Relaxed crystal structures

TeO2 (I41md), relaxed in HSE06:
{"group": "I4_1md", "cell": {"a": 6.955, "c": 4.363}, "sites": [["Te", "4a", 0, 0, 0], ["O", "8b", 0, 0.3035, 0.9614]]}

TeO2 (Fdd2), relaxed in HSEsol:
{"group": "Fdd2", "cell": {"a": 8.008, "b": 10.306, "c": 4.487}, "sites": [["Te", "8a", 0, 0, 0], ["O", "16b", 0.1512, 0.0617, 0.2842]]}

TeO2 (P3121), relaxed in HSE06:
{"group": "P3_121", "cell": {"a": 4.685, "c": 7.648}, "sites": [["Te", "3a", 0.375, 0, "1/3"], ["O", "6c", 0.7879, 0.3164, 0.4188]]}

TeO2 (Fdd2), relaxed in HSE06:
{"group": "Fdd2", "cell": {"a": 8.613, "b": 20.436, "c": 4.472}, "sites": [["Te", "16b", 0.3174, 0.0606, 0], ["O", "16b", 0.1218, 0.0969, 0.9262], ["O", "16b", 0.2767, 0.0314, 0.3904]]}

TeSeO4 (C2), relaxed in HSE06:
{"group": "C2", "cell": {"a": 8.045, "b": 4.493, "c": 6.486, "beta": 129.04}, "sites": [["Te", "2a", 0, 0, 0], ["Se", "2b", 0, 0.7844, 0.5], ["O", "4c", 0.2147, 0.2846, 0.1311], ["O", "4c", 0.4149, 0.531, 0.6127]]}

TeSeO4 (Ima2), relaxed in HSE06:
{"group": "Ima2", "cell": {"a": 6.734, "b": 12.689, "c": 4.544}, "sites": [["Te", "4b", 0.25, 0.1412, 0], ["Se", "4b", 0.25, 0.6248, 0.252], ["O", "4b", 0.25, 0.006, 0.6966], ["O", "4b", 0.25, 0.2037, 0.6239], ["O", "8c", 0.0627, 0.6418, 0.502]]}

TeO2 (Ima2), relaxed in HSE06:
{"group": "Ima2", "cell": {"a": 6.893, "b": 13.201, "c": 4.576}, "sites": [["Te", "4b", 0.25, 0.1453, 0], ["Te", "4b", 0.25, 0.6249, 0.2196], ["O", "4b", 0.25, 0.015, 0.7115], ["O", "4b", 0.25, 0.2054, 0.6262], ["O", "8c", 0.0547, 0.6482, 0.4963]]}

TeSeO4 (Pnma), relaxed in HSE06:
{"group": "Pnma", "cell": {"a": 4.548, "b": 6.719, "c": 13.007}, "sites": [["Te", "4c", 0.2428, 0.25, 0.1456], ["Se", "4c", 0.0092, 0.75, 0.1171], ["O", "4c", 0.942, 0.25, 0.0116], ["O", "4c", 0.8635, 0.25, 0.2045], ["O", "8d", 0.2425, 0.5629, 0.1513]]}
